Relaxed surfaces of Gd2W2O9 (P21/c)

Miller indices refer to the conventional cell with roughly a = 7.7 Å, b = 9.8 Å, c = 9.3 Å, beta = 108.2°. A slab's termination, or an adsorbate's site, needn't be the most stable one. Unless it was free, the lattice is the bulk crystal's, which may come from another functional.

A (010) slab (16 Gd, 72 O and 16 W atoms), relaxed in r2SCAN:
104
Lattice="7.5788 0 0 -2.8095 8.7499 0 0 0 33.9092" pbc="T T F"
O 6.514 2.804 8.08
Gd 3.619 5.727 8.13
O 1.971 7.316 8.122
Gd 5.87 0.605 8.158
O 2.906 3.524 8.166
O 4.624 7.766 8.246
O 0.474 5.117 8.402
O 1.375 1.209 8.559
O -0.51 7.527 9.107
O 5.372 5.039 9.241
O 4.1 1.331 9.294
W -0.659 4.021 9.31
W 2.523 2.342 9.433
W 1.074 6.713 9.712
W -2.025 8.39 9.885
O 6.716 0.59 10.149
O 2.726 5.767 10.08
O 0.892 3.193 10.196
O 0.061 5.604 10.824
O 1.853 0.653 10.95
O 6.125 3.411 11.01
O 1.355 7.946 10.979
O 3.284 3.01 11.05
O 5.286 7.128 11.146
Gd 5.021 1.416 11.539
Gd 4.404 4.948 11.634
Gd 0.395 3.756 12.522
Gd -0.306 7.383 12.658
O -0.487 1.581 12.999
O 1.516 5.72 13.019
O -1.287 5.303 13.101
O 3.45 0.791 13.222
O 2.922 8.033 13.28
O 4.772 3.112 13.355
O 3.945 5.56 13.89
O -1.92 8.143 14.096
O 2.056 2.943 14.157
W 6.891 0.319 14.253
W 3.633 2.053 14.479
W 2.229 6.424 14.582
W 5.496 4.698 14.777
O -0.512 3.763 14.932
O 0.651 7.317 14.893
O 5.336 1.185 15.153
O 3.388 7.486 15.662
O 4.34 3.656 15.759
O 2.055 5.165 15.845
O 0.103 0.942 15.931
O 2.914 1.36 16.047
O -1.876 5.943 16.049
Gd 1.094 2.999 16.388
Gd -1.028 8.14 16.496
Gd 5.798 0.61 17.414
Gd 3.675 5.751 17.522
O 6.645 2.807 17.86
O 1.856 7.389 17.862
O 4.666 7.808 17.978
O 2.715 3.585 18.065
O 0.429 5.094 18.15
O 1.381 1.264 18.248
O -0.567 7.565 18.756
O 4.118 1.433 19.016
O 5.282 4.987 18.977
W -0.727 4.052 19.132
W 2.541 2.326 19.327
W 1.137 6.697 19.43
W -2.122 8.431 19.656
O 6.689 0.607 19.813
O 2.713 5.807 19.752
O 0.825 3.19 20.019
O 1.847 0.717 20.629
O -0.003 5.638 20.554
O 1.319 7.959 20.687
O 6.056 3.447 20.808
O 3.253 3.03 20.89
O 5.257 7.169 20.91
Gd 5.076 1.367 21.251
Gd 4.374 4.994 21.387
Gd 0.365 3.802 22.275
Gd -0.251 7.334 22.37
O -0.516 1.622 22.763
O 3.414 0.804 22.93
O -1.356 5.339 22.899
O 1.485 5.74 22.859
O 2.916 8.097 22.959
O 4.708 3.146 23.085
O 3.878 5.557 23.713
O 2.043 2.983 23.829
O -1.947 8.16 23.76
W 6.794 0.36 24.024
W 3.695 2.037 24.197
W 2.247 6.408 24.476
W 5.428 4.729 24.599
O 0.669 7.419 24.615
O -0.603 3.711 24.668
O 5.28 1.223 24.803
O 3.394 7.541 25.351
O 4.295 3.633 25.507
O 0.145 0.984 25.663
O 1.863 5.226 25.743
O 2.798 1.434 25.787
Gd 1.15 3.023 25.78
O -1.745 5.946 25.829
Gd -1.1 8.145 25.751

A (110) slab (16 Gd, 72 O and 16 W atoms), relaxed in r2SCAN:
104
Lattice="9.1899 0 0 2.317 12.1102 0 0 0 28.7349" pbc="T T F"
O 5.54 11.439 7.707
O 2.026 5.635 7.951
O 3.937 1.774 8.789
O 3.224 7.909 8.895
O 7.576 8.222 8.889
W 3.826 0.008 9.148
O 7.165 1.745 9.078
O 8.09 5.21 9.337
W 2.894 6.149 9.34
O 10.802 11.021 9.255
O 7.776 11.358 9.349
O 4.266 4.976 9.425
W 8.166 0.561 9.926
W 7.564 6.804 9.955
Gd 5.203 3.015 10.2
Gd 8.955 9.739 10.254
O 0.497 1.413 10.399
O 4.884 11.454 10.367
O 1.541 5.563 10.526
Gd 9.429 3.785 10.571
Gd 3.497 9.371 10.562
O 6.053 6.595 10.823
O 8.723 7.479 11.14
O 4.418 1.232 11.302
O 3.272 7.168 11.279
O 7.317 0.078 11.383
O 7.3 3.192 11.532
O 10.709 9.296 11.708
O 2.031 3.055 12.018
O 5.269 8.98 12.012
O 7.789 10.173 12.103
Gd 2.271 0.696 12.232
O 4.464 4.202 12.177
O 9.073 4.804 12.549
Gd 1.344 6.956 12.483
O 3.178 10.968 12.609
Gd 4.788 6.559 12.748
Gd 5.713 0.482 12.966
W 6.435 9.601 13.206
W 3.103 3.737 13.317
W 7.675 3.82 13.273
O 8.938 2.082 13.446
O 6.049 11.493 13.416
O 6.591 5.203 13.594
O 2.708 5.526 13.599
W 11.08 10.09 13.58
O 7.062 7.973 13.742
O 3.149 8.251 13.674
O 3.76 2.034 13.833
O 6.326 2.529 13.958
O 9.776 8.658 13.98
O 9.925 11.379 13.953
O 1.582 0.732 14.782
O 1.731 3.452 14.755
O 5.181 9.581 14.777
O 7.747 10.076 14.902
O 4.445 4.137 14.992
O 8.358 3.859 15.061
O 8.799 6.584 15.136
O 4.916 6.907 15.141
W 0.426 2.02 15.155
O 5.458 0.617 15.319
O 2.569 10.028 15.289
W 8.404 8.373 15.418
W 5.072 2.509 15.529
W 3.832 8.29 15.462
Gd 5.794 11.628 15.769
Gd 6.718 5.551 15.987
O 8.329 1.142 16.125
O 2.433 7.306 16.186
Gd 10.163 5.154 16.252
Gd 9.235 11.414 16.503
O 3.718 1.937 16.632
O 7.043 7.909 16.558
O 6.237 3.13 16.723
O 9.476 9.056 16.717
O 0.798 2.815 17.027
O 4.207 8.919 17.203
O 7.089 10.878 17.433
O 4.19 12.033 17.351
O 8.235 4.942 17.456
O 2.784 4.631 17.595
O 5.453 5.515 17.912
Gd 8.009 2.739 18.173
O 9.966 6.547 18.209
Gd 2.078 8.325 18.164
O 11.01 10.698 18.336
O 6.623 0.656 18.367
Gd 2.552 2.371 18.481
Gd 6.304 9.095 18.535
W 3.942 5.306 18.78
W 3.341 11.549 18.809
O 7.241 7.134 19.31
O 3.731 0.752 19.386
W 8.613 5.961 19.395
O 3.417 6.9 19.398
O 0.705 1.089 19.48
W 7.681 12.102 19.587
O 4.342 10.365 19.657
O 3.931 3.888 19.846
O 8.283 4.201 19.84
O 7.57 10.336 19.946
O 9.481 6.475 20.784
O 5.967 0.671 21.028

A (012) slab (24 Gd, 108 O and 24 W atoms), relaxed in r2SCAN with the first 58 atoms held:
156
Lattice="7.5788 0 0 -2.8095 21.3286 0 0 0 27.0354" pbc="T T F"
O -0.891 10.946 11.251
O 3.458 5.741 11.358
O 5.735 7.511 11.366
O 1.844 10.228 11.68
O 4.121 11.998 11.687
O 6.19 5.107 11.834
O 0.891 6.793 11.794
Gd 4.381 20.205 11.892
O 5.526 0.688 11.978
Gd 1.1 15.044 12.035
O -0.514 16.68 12.144
O -0.016 21.24 12.136
O -0.925 13.623 12.449
O 4.33 15.883 12.397
Gd 5.074 9.943 12.547
O 4.655 3.055 12.648
W 2.54 12.085 12.625
W 3.944 1.331 12.665
W -0.683 7.023 12.705
O 3.45 8.173 12.708
Gd 1.793 4.604 12.77
O -1.299 18.991 12.798
W -2.087 17.209 12.92
O -0.106 3.12 13.078
O 1.519 19.269 13.132
O 2.241 2.309 13.172
O -0.479 8.69 13.336
O 2.724 13.751 13.252
O 3.933 18.382 13.343
O 0.479 0.18 13.699
O 0.837 11.816 13.693
O 2.046 16.447 13.783
O 5.337 6.561 13.863
O 3.251 10.929 13.903
O 0.106 5.749 13.957
W -0.722 12.989 14.115
O 6.068 11.207 14.237
O 4.128 0.696 14.328
W 0.683 1.847 14.33
Gd 5.786 4.266 14.265
O 2.923 5.815 14.387
W 3.634 7.538 14.37
W 2.23 18.113 14.41
Gd -0.304 20.255 14.488
O 0.439 14.315 14.638
O -1.884 16.575 14.586
O 4.785 8.958 14.899
O 5.283 13.518 14.891
Gd 3.669 15.154 15
O 2.053 8.182 15.058
Gd 0.388 9.993 15.143
O 6.688 2.076 15.241
O 1.389 3.762 15.201
O 0.648 18.2 15.348
O 2.925 19.97 15.356
O 1.844 1.358 15.67
O 4.121 3.128 15.677
O -1.919 19.252 15.784
O 3.113 10.386 6.93
O 4.224 0.495 7.391
O 3.653 20.25 7.497
O -0.222 4.375 7.584
O 0.372 15.062 7.578
O -1.742 16.979 7.561
O 5.634 10.029 7.822
O 2.425 4.15 8.159
W 4.03 10.713 8.34
Gd 3.766 2.499 8.375
O 1.834 1.126 8.542
O 4.372 12.489 8.608
Gd 4.869 18.782 8.63
W 2.495 21.065 8.624
W -0.695 16.018 8.661
W 0.896 4.915 8.784
O 1.447 6.638 8.789
O 3.331 17.082 8.757
Gd 1.612 13.509 8.872
Gd 6.044 8.242 9.042
O 5.888 1.329 9.203
O 4.256 6.844 9.239
O 2.167 11.236 9.183
O -0.138 12.139 9.185
O 6.599 6.039 9.403
O 0.09 17.445 9.379
O 5.316 15.356 9.58
O 0.871 20.592 9.607
O 4.965 3.899 9.717
O 0.489 9.104 9.681
O 4.109 9.463 9.825
O 3.252 19.859 9.989
W 2.05 0.453 10.145
O 0.089 14.71 10.059
O -1.474 20.005 10.172
W 0.712 10.791 10.312
Gd 5.785 13.162 10.322
O 0.759 4.033 10.416
W 5.051 5.575 10.379
Gd 2.509 7.781 10.425
O 2.921 14.676 10.361
W 3.605 16.396 10.358
O 3.326 1.789 10.576
O 4.872 17.758 10.83
O 0.541 0.998 10.989
Gd 6.534 2.694 11.052
O 1.386 12.664 11.238
O 2.129 17.062 11.172
Gd 0.452 18.814 11.16
O 3.383 17.534 15.798
Gd 4.317 11.384 15.875
O 2.64 13.136 15.864
Gd 1.044 6.175 15.983
O -0.541 7.871 16.046
O -0.102 12.44 16.205
O 4.253 7.08 16.46
Gd 5.069 1.088 16.61
O 6.82 4.837 16.619
W 2.528 3.294 16.657
W 1.165 13.802 16.677
O 1.848 15.522 16.674
Gd -1.016 17.036 16.713
W 4.058 19.407 16.723
W 5.529 8.417 16.891
O -1.336 10.193 16.863
O 1.518 10.339 17.046
O 4.68 15.488 16.977
O 0.66 20.735 17.21
O 2.614 4.971 17.318
O 3.898 9.606 17.428
O 4.28 21.094 17.355
O -0.547 14.843 17.455
O 0.98 2.831 17.633
O 4.679 12.753 17.656
O 3.323 2.025 17.797
O 1.691 7.541 17.832
O 4.908 18.059 17.851
O 2.602 18.962 17.853
Gd 1.535 0.627 17.994
O 6.132 2.232 18.246
Gd 3.157 16.689 18.164
W 6.683 3.955 18.252
O 1.438 13.116 18.278
W 2.274 9.133 18.412
Gd -0.1 11.416 18.405
W 5.464 14.18 18.374
O 0.398 17.709 18.427
O 5.745 7.743 18.493
Gd 3.812 6.371 18.66
W 0.739 19.485 18.695
O 5.154 4.72 18.876
O -0.865 20.169 19.213
O 0.222 4.494 19.451
O 1.116 9.948 19.539
O -1.067 13.219 19.474
O 4.397 15.136 19.457
O 3.355 8.374 19.644
O 1.656 19.812 20.105

A (011) slab (16 Gd, 72 O and 16 W atoms), relaxed in r2SCAN:
104
Lattice="7.5788 0 0 -2.8095 13.0824 0 0 0 29.984" pbc="T T F"
O -1.303 12.226 7.862
O 3.623 9.647 8.087
O 6.027 6.216 8.479
O 0.773 10.634 8.722
O 3.091 12.443 8.681
W 2.549 10.779 8.933
Gd 5.374 8.282 9.209
O 1.025 5.053 9.346
W -0.847 12.064 9.494
O 3.479 7.099 9.738
O 3.305 0.228 9.758
O 6.356 3.737 9.877
W -0.615 5.535 9.865
Gd 6.289 1.321 10
O -1.428 10.324 10.144
O -0.361 7.47 10.318
O -2.259 12.853 10.327
O 2.712 10.28 10.653
Gd 1.705 3.632 11.133
O 4.548 2.111 11.243
O 5.246 5.726 11.189
W 3.694 6.85 11.471
O 4.813 8.423 11.544
O 2.765 12.858 11.499
Gd 0.401 9.225 11.605
O -0.132 2.239 11.73
O 0.111 11.882 11.749
O 0.076 5.06 11.771
W 3.862 0.393 11.858
Gd 4.528 10.98 11.921
O 2.202 1.458 12.045
O 2.909 5.204 12.067
O 2.105 7.646 12.059
Gd 5.731 3.812 12.385
O -1.279 10.039 13.083
O -0.467 7.703 13.219
W 0.659 1.413 13.342
O -2.268 12.697 13.271
O 1.482 10.327 13.415
O 1.357 3.484 13.515
Gd 1.117 6.082 13.5
O 4.422 6.929 13.555
O 4.053 0.319 13.651
W 5.482 8.38 13.792
O 3.963 9.609 13.807
O 6.662 1.864 14.11
O 4.088 3.083 14.122
O -0.925 4.819 14.424
Gd -0.242 11.703 14.36
O 1.825 1.404 14.757
O 2.103 7.872 14.863
W 2.225 9.65 14.947
W 2.544 3.432 15.037
O 2.666 5.21 15.121
O 2.944 11.678 15.227
Gd 5.012 1.379 15.624
O 5.694 8.263 15.56
O 0.682 9.999 15.862
O -1.893 11.219 15.874
O 0.806 3.473 16.177
W -0.713 4.703 16.192
O 0.716 12.763 16.333
O 0.347 6.153 16.429
Gd 3.652 7.001 16.484
O 3.412 9.598 16.469
O 3.287 2.755 16.569
W 4.11 11.669 16.642
O 7.038 0.385 16.713
O 5.237 5.38 16.765
O 6.048 3.044 16.901
Gd -0.961 9.27 17.599
O 2.665 5.437 17.925
O 1.86 7.879 17.917
O 2.568 11.624 17.939
Gd 0.241 2.102 18.063
W 0.907 12.689 18.126
O 4.659 1.2 18.235
O 4.693 8.022 18.213
O 4.901 10.843 18.254
Gd 4.369 3.858 18.379
O -0.044 4.659 18.44
O 2.004 0.225 18.485
W 1.075 6.233 18.513
O 0.221 10.972 18.741
O -0.477 7.357 18.795
Gd 3.064 9.451 18.851
O 2.058 2.803 19.331
O 7.028 0.23 19.657
O 5.13 5.613 19.666
O 6.197 2.759 19.84
Gd -1.52 11.761 19.984
W 5.384 7.547 20.119
O -1.587 9.345 20.107
O 1.29 5.983 20.246
O 1.464 12.855 20.226
W 5.616 1.018 20.49
O 3.745 8.029 20.638
Gd -0.605 4.8 20.775
W 2.22 2.304 21.051
O 1.678 0.64 21.303
O 3.996 2.448 21.262
O -1.258 6.866 21.505
O 1.146 3.435 21.897
O 6.072 0.857 22.122

A (10-2) slab (24 Gd, 108 O and 24 W atoms), relaxed in r2SCAN:
156
Lattice="9.7256 0 0 0 15.1339 0 0 0 28.0761" pbc="T T F"
O 6.98 1.291 6.626
O 2.946 4.935 6.611
O 7.61 8.858 6.626
O 1.919 12.503 6.611
W 7.219 1.8 8.228
W 2.87 5.497 8.21
W 7.371 9.367 8.228
W 1.995 13.064 8.21
O 9.12 1.978 8.337
O 2.777 7.399 8.276
O 5.47 9.545 8.336
O 2.088 14.966 8.277
O 7.155 3.663 8.441
O 7.435 11.229 8.442
O 0.991 5.619 8.572
O 3.874 13.186 8.572
O 4.677 5.683 8.753
O 0.188 13.25 8.753
O 5.432 1.779 8.923
O 9.159 9.345 8.923
Gd 9.341 4.024 9.319
Gd 5.249 11.591 9.32
O 2.93 3.968 9.428
O 1.935 11.536 9.428
Gd 4.018 0.157 9.547
O 7.58 0.307 9.451
Gd 0.847 7.723 9.548
O 7.01 7.874 9.451
Gd 0.148 0.226 9.623
Gd 4.716 7.793 9.622
Gd 5.314 3.883 10.032
Gd 9.276 11.449 10.032
O 8.811 6.182 10.286
O 5.778 13.75 10.286
O 0.999 2.311 10.397
O 3.866 9.878 10.398
O 2.727 7.082 10.816
O 2.14 14.651 10.818
O 7.885 3.324 10.901
O 6.703 10.892 10.902
O 3.824 2.176 11.06
O 5.923 6.061 11.091
O 1.04 9.745 11.06
O 8.667 13.627 11.09
W 2.263 3.198 11.312
W 7.554 6.971 11.292
W 2.602 10.766 11.312
W 7.036 14.538 11.291
O 1.211 4.758 11.419
O 3.654 12.326 11.419
O 6.142 0.991 11.665
O 8.447 8.558 11.665
O 8.543 0.862 11.991
O 3.61 4.683 12
O 6.047 8.429 11.992
O 1.254 12.251 12.001
W 7.636 2.416 12.446
O 5.954 3.438 12.433
W 2.39 6.206 12.392
W 6.953 9.984 12.447
O 8.635 11.005 12.433
W 2.474 13.773 12.393
O 0.878 7.161 12.718
O 3.986 14.726 12.723
O 2.078 2.434 12.95
O 7.796 6.111 12.882
O 2.786 10.002 12.95
O 6.794 13.678 12.881
O 3.724 7.009 13.321
O 1.139 14.577 13.321
Gd 4.496 1.72 13.358
O 8.944 3.154 13.445
Gd 5.524 5.427 13.438
Gd 0.368 9.288 13.357
O 5.644 10.721 13.446
Gd 9.064 12.994 13.438
O 1.864 5.177 14.017
O 2.998 12.744 14.018
O 6.728 1.74 14.058
O 7.862 9.307 14.059
Gd 0.661 1.49 14.638
O 4.081 3.762 14.63
Gd 4.201 9.057 14.638
O 0.781 11.329 14.631
Gd 9.358 5.195 14.72
Gd 5.229 12.764 14.718
O 6.002 7.475 14.755
O 8.587 15.041 14.755
O 6.94 4.481 15.126
O 7.647 12.049 15.126
O 2.931 0.805 15.195
O 1.93 8.372 15.194
O 8.847 7.323 15.358
O 5.74 14.891 15.353
O 1.09 3.479 15.643
W 2.772 4.5 15.629
O 3.771 11.046 15.643
W 2.09 12.067 15.63
W 7.252 0.71 15.683
W 7.336 8.278 15.684
O 8.472 2.232 16.075
O 3.678 6.055 16.084
O 6.116 9.8 16.076
O 1.183 13.622 16.085
O 1.279 5.925 16.411
O 3.583 13.493 16.411
O 6.072 2.158 16.657
O 8.515 9.726 16.657
W 7.124 3.717 16.764
W 2.172 7.512 16.784
W 7.463 11.285 16.764
W 2.69 15.079 16.785
O 1.059 0.856 16.986
O 8.686 4.739 17.016
O 3.803 8.423 16.985
O 5.901 12.307 17.016
O 3.022 3.592 17.174
O 1.84 11.159 17.175
O 6.999 7.401 17.26
O 7.586 14.967 17.259
O 5.86 4.605 17.679
O 8.726 12.173 17.679
O 3.947 0.734 17.79
O 0.914 8.301 17.79
Gd 0.45 3.034 18.044
Gd 4.411 10.601 18.044
Gd 5.009 6.691 18.454
Gd 8.879 6.76 18.528
Gd 5.707 14.327 18.529
Gd 9.577 14.258 18.453
O 7.79 2.948 18.648
O 2.716 6.61 18.625
O 6.796 10.515 18.648
O 2.146 14.176 18.625
Gd 4.477 2.893 18.756
Gd 0.384 10.46 18.757
O 0.567 5.139 19.153
O 4.294 12.705 19.153
O 9.537 1.233 19.323
O 5.049 8.8 19.323
O 5.851 1.297 19.504
O 8.735 8.865 19.504
O 2.29 3.254 19.634
O 2.57 10.821 19.635
O 4.256 4.938 19.74
O 0.605 12.505 19.739
W 2.354 5.117 19.848
O 6.949 7.085 19.8
W 2.507 12.683 19.848
O 7.638 14.651 19.799
W 7.73 1.419 19.866
W 6.856 8.987 19.866
O 7.807 1.981 21.465
O 2.115 5.625 21.45
O 6.78 9.549 21.465
O 2.746 13.192 21.45

A (021) slab (24 Gd, 108 O and 24 W atoms), relaxed in r2SCAN:
156
Lattice="7.5788 0 0 1.9597 20.0208 0 0 0 31.0095" pbc="T T F"
O 5.905 3.499 7.44
O 3.253 4.739 8.379
O 7.579 5.343 8.605
O 0.261 2.244 8.878
W 6.782 3.751 8.883
O 3.829 16.818 9.074
O 6.257 14.65 9.161
O 7.631 17.311 9.383
Gd 7.896 7.31 9.615
O 8.873 14.702 9.655
O 4.963 6.54 9.804
W 3.664 5.222 9.955
W 7.344 15.654 10.044
O 5.272 3.838 10.052
O 2.161 6.26 10.364
Gd 8.274 19.257 10.363
O 6.345 8.76 10.491
O 5.223 18.799 10.478
O 1.415 9.217 10.626
Gd 1.627 2.176 10.674
W 4.123 17.323 10.667
O 7.647 3.718 10.972
O 2.974 3.906 11.147
O 5.64 16.203 11.15
O 2.479 18.203 11.09
O 4.74 0.793 11.304
Gd 7.301 10.606 11.33
O 3.902 8.56 11.396
O 7.113 6.544 11.498
Gd 2.22 14.048 11.496
O 7.424 1.033 11.676
W 5.433 7.442 11.668
O 2.915 11.143 11.868
O 7.929 15.461 11.885
O 3.28 15.939 11.907
Gd 5.785 2.766 12.085
O 4.415 6.054 12.243
O 7.442 18.466 12.205
O 2.247 0.54 12.256
Gd 1.179 5.165 12.289
W 2.301 9.038 12.287
W 5.836 19.496 12.389
O 8.181 12.574 12.475
O 5.611 10.82 12.7
O 4.313 13.314 12.685
O 2.039 7.381 12.887
O 4.778 18.038 12.865
O 1.374 2.824 13.088
O 8.244 9.72 13.069
Gd 9.147 17.001 13.135
W 4.025 11.63 13.249
Gd 5.191 15.552 13.316
O 5.704 8.036 13.37
W 0.637 0.796 13.464
O 6.682 4.378 13.556
O 3.341 9.55 13.783
O 1.944 14.5 13.777
O 4.114 2.608 13.855
O 2.404 19.097 13.9
O 6.678 1.53 14.091
O 2.723 4.913 14.114
O 6.114 19.937 14.11
W 8.324 13.043 14.248
O 2.513 11.955 14.402
O 6.778 13.974 14.377
W 2.527 3.201 14.581
Gd 3.751 7.066 14.563
O 3.471 16.54 14.621
O 6.287 17.008 14.736
O 1.828 1.12 14.838
Gd 6.53 9.675 14.843
O 8.07 6.219 14.943
O 4.853 11.353 15.024
W 6.872 4.838 15.273
O 7.654 11.667 15.262
Gd 4.474 18.584 15.255
O 8.692 16.414 15.41
O 5.317 5.751 15.547
O 4.222 14.27 15.462
O 0.846 3.607 15.599
O 1.885 8.354 15.747
W 2.667 15.182 15.737
Gd 5.065 1.437 15.755
O 4.685 8.668 15.985
O 1.469 13.802 16.067
Gd 3.008 10.345 16.167
O 7.711 18.9 16.171
O 3.252 3.013 16.273
O 6.068 3.481 16.389
Gd 5.787 12.955 16.446
W 7.012 16.819 16.429
O 2.76 6.046 16.632
O 7.026 8.065 16.607
W 1.215 6.978 16.762
O 3.424 0.084 16.9
O 6.815 15.108 16.895
O 2.86 18.49 16.919
O 7.134 0.924 17.11
O 7.594 5.521 17.232
O 6.198 10.471 17.226
O 5.424 17.413 17.154
O 2.857 15.642 17.453
W 8.901 19.225 17.546
O 3.835 11.985 17.64
Gd 4.347 4.469 17.694
W 5.513 8.391 17.761
Gd 0.391 3.019 17.874
O 1.295 10.301 17.94
O 8.164 17.197 17.921
O 4.761 1.983 18.144
O 7.499 12.64 18.122
O 5.225 6.706 18.325
O 3.928 9.201 18.31
O 1.357 7.447 18.534
W 3.703 0.524 18.621
W 7.237 10.983 18.723
Gd 8.36 14.856 18.72
O 2.097 1.554 18.805
O 5.123 13.967 18.766
O 7.292 19.481 18.753
Gd 3.754 17.255 18.924
O 6.258 4.082 19.102
O 1.61 4.559 19.124
O 6.624 8.877 19.142
W 4.106 12.579 19.342
O 2.115 18.988 19.334
Gd 7.319 5.972 19.513
O 2.425 13.477 19.512
O 5.637 11.461 19.613
Gd 2.238 9.415 19.68
O 4.798 19.228 19.706
O 7.06 1.818 19.919
O 3.898 3.818 19.86
O 6.565 16.115 19.863
O 1.892 16.303 20.038
W 5.416 2.698 20.343
Gd 7.911 17.845 20.336
O 8.124 10.803 20.383
O 4.316 1.222 20.531
O 3.194 11.261 20.518
Gd 1.264 0.764 20.647
O 7.378 13.761 20.645
W 2.194 4.367 20.965
O 4.266 16.183 20.957
W 5.874 14.799 21.054
O 4.576 13.481 21.205
O 0.666 5.319 21.354
Gd 1.643 12.711 21.394
O 1.908 2.709 21.627
O 3.282 5.371 21.849
O 5.71 3.203 21.935
W 2.757 16.27 22.127
O 9.277 17.776 22.131
O 1.96 14.677 22.405
O 6.285 15.282 22.631
O 3.634 16.521 23.569

A (10-1) slab (16 Gd, 72 O and 16 W atoms), relaxed in r2SCAN with the first 52 atoms held:
104
Lattice="9.7256 0 0 0 9.9653 0 0 0 30.8315" pbc="T T F"
O 8.707 0.418 12.446
O 2.785 5.942 12.483
Gd 9.167 2.703 12.558
O 8.422 7.737 12.705
O 8.605 5.061 12.767
W 7.032 9.462 12.841
O 3.066 2.742 12.88
W 7.343 6.251 13.206
O 2.858 9.611 13.16
O 5.77 0.7 13.266
O 6.037 8.01 13.373
Gd 5.324 3.032 13.548
O 5.765 5.303 13.499
O 0.902 6.915 14.005
Gd 0.461 9.187 13.956
O 1.174 4.209 14.132
O 0.908 1.553 14.239
O 7.721 2.607 14.344
W 2.481 5.968 14.298
O 7.928 9.477 14.625
W 2.169 2.756 14.663
O 3.742 7.158 14.738
O 3.559 4.482 14.799
Gd 4.304 9.515 14.946
O 7.648 6.276 15.021
O 3.845 1.835 15.059
O 5.881 3.587 15.773
O 2.077 9.111 15.811
Gd 5.421 5.872 15.885
O 6.167 0.941 16.032
O 5.984 8.23 16.094
W 7.556 2.666 16.169
O 1.797 5.911 16.207
O 2.005 2.815 16.487
W 7.245 9.42 16.533
O 8.818 3.869 16.593
O 8.551 1.213 16.7
O 8.824 8.473 16.827
Gd 9.265 6.201 16.875
O 3.961 0.119 17.332
Gd 4.402 2.391 17.283
O 3.688 7.378 17.459
O 3.955 4.722 17.566
W 2.382 9.137 17.626
O 6.868 5.776 17.672
O 6.66 2.681 17.952
W 2.693 5.925 17.99
O 1.121 0.362 18.065
O 1.304 7.651 18.126
Gd 0.559 2.719 18.273
O 6.94 9.446 18.348
O 1.018 5.004 18.386
O 7.869 6.335 7.528
O 6.264 1.881 9.089
O 2.204 2.625 9.173
W 7.515 6.347 9.193
O 5.979 7.472 9.177
O 6.128 4.749 9.327
Gd 5.323 9.692 9.562
O 1.785 9.45 9.654
O 8.45 4.714 9.77
W 7.139 3.214 9.942
O 8.871 7.42 9.893
O 8.669 2.183 10.207
Gd 9.422 9.839 10.333
O 3.837 1.006 10.773
O 3.92 3.98 10.807
W 2.449 2.893 10.852
Gd 4.695 6.05 10.901
O 3.922 8.33 10.853
O 6.91 9.484 10.978
O 1.094 4.036 11.293
W 2.648 9.61 11.293
O 6.76 6.288 11.366
O 1.343 1.301 11.463
O 6.724 3.142 11.675
Gd 0.451 6.339 11.663
O 0.998 8.582 11.803
O 8.727 6.805 19.029
O 3.001 2.28 19.156
Gd 9.274 9.049 19.168
O 8.382 4.121 19.369
O 8.632 1.387 19.538
W 7.077 5.778 19.539
O 2.966 9.099 19.465
O 2.816 5.903 19.853
Gd 5.03 9.337 19.93
O 5.805 1.442 20.024
W 7.277 2.529 19.98
O 5.803 7.057 19.978
O 5.889 4.416 20.058
Gd 0.303 5.548 20.499
O 1.056 3.239 20.625
W 2.587 2.209 20.889
O 0.855 7.967 20.939
O 1.276 0.708 21.061
O 7.941 5.938 21.178
Gd 4.403 5.695 21.269
O 3.598 0.673 21.505
W 2.211 9.041 21.638
O 7.521 2.797 21.659
O 3.462 3.541 21.743
O 3.747 7.916 21.654
O 1.856 9.052 23.304

A (110) slab (16 Gd, 72 O and 16 W atoms), relaxed in r2SCAN with the first 40 atoms held:
104
Lattice="9.1899 0 0 2.317 12.1102 0 0 0 26.5525" pbc="T T F"
O 10.732 8.175 11.128
W 2.831 6.371 11.228
O 11.107 10.835 11.245
O 2.42 2.183 11.261
O 7.775 4.886 11.297
W 3.754 0.443 11.413
W 8.349 0.522 11.472
W 7.426 6.792 11.54
Gd 5.781 3.764 11.874
Gd 8.987 9.824 12.031
O 1.469 5.515 12.106
O 4.739 11.574 12.222
Gd 9.432 3.577 12.29
Gd 3.448 9.481 12.33
O 7.017 0.032 12.644
O 6.064 6.199 12.614
O 0.298 1.202 12.672
O 8.563 7.46 12.757
O 3.18 7.156 12.981
O 4.195 1.182 13.068
O 7.312 3.118 13.485
O 10.644 9.254 13.571
O 5.261 8.95 13.796
O 2.019 3.097 13.88
O 4.49 4.267 13.909
O 7.759 10.21 13.938
Gd 10.376 6.929 14.222
Gd 2.075 0.722 14.263
O 9.085 4.836 14.33
O 3.164 10.895 14.446
Gd 4.837 6.586 14.522
Gd 5.726 0.536 14.678
W 6.398 9.618 15.012
W 3.158 3.777 15.081
W 7.753 3.856 15.139
O 9.087 2.117 15.291
O 2.717 5.575 15.308
W 10.993 10.039 15.324
O 6.049 11.524 15.255
O 3.092 8.235 15.424
O 9.435 7.086 7.908
O 5.496 1.122 7.959
O 1.458 1.237 7.952
O 4.508 7.427 8.088
O 7.819 2.646 8.156
O 6.512 9.246 8.272
O 2.074 9.228 8.428
O 3.179 3.285 8.642
Gd 4.356 5.196 8.775
Gd 7.528 11.145 8.917
Gd 3.199 11.24 8.929
Gd 8.218 4.957 9.038
W 6.531 1.946 9.154
W 10.108 8.095 9.218
W 5.449 8.262 9.349
W 1.918 2.236 9.392
O 6.036 3.837 9.395
O 2.304 6.388 9.446
O 3.17 0.33 9.593
O 6.269 6.44 9.607
O 8.912 9.437 9.608
O 7.16 0.17 9.666
O 0.701 3.574 9.738
O 4.522 9.813 9.897
O 0.528 0.837 10.155
O 8.817 6.76 10.235
O 5.127 1.783 10.677
O 4.225 7.622 10.841
O 7.656 2.248 10.963
O 3.953 4.955 10.978
O 6.774 8.437 10.989
O 7.24 11.188 11.131
O 6.584 5.222 15.421
O 3.85 2.052 15.59
O 7.05 7.973 15.564
O 9.871 11.455 15.574
O 9.599 8.788 15.711
O 6.38 2.517 15.875
O 5.007 9.65 16.318
O 1.789 3.463 16.397
O 9.302 6.597 16.656
O 1.615 0.725 16.815
O 4.347 4.129 16.886
O 4.912 6.973 16.944
O 7.555 9.969 16.945
O 8.337 3.97 16.96
O 2.33 10.021 17.106
O 5.471 0.463 17.157
W 0.399 2.064 17.161
W 8.375 8.148 17.204
W 3.716 8.314 17.334
W 4.976 2.354 17.398
Gd 5.606 11.453 17.515
Gd 1.435 5.17 17.624
Gd 6.296 5.265 17.636
Gd 9.467 11.214 17.778
O 8.328 1.015 17.91
O 2.56 7.182 18.125
O 7.312 7.164 18.28
O 3.688 1.654 18.397
O 9.315 8.983 18.464
O 0.859 3.063 18.601
O 6.011 3.177 18.594
O 4.389 9.324 18.645
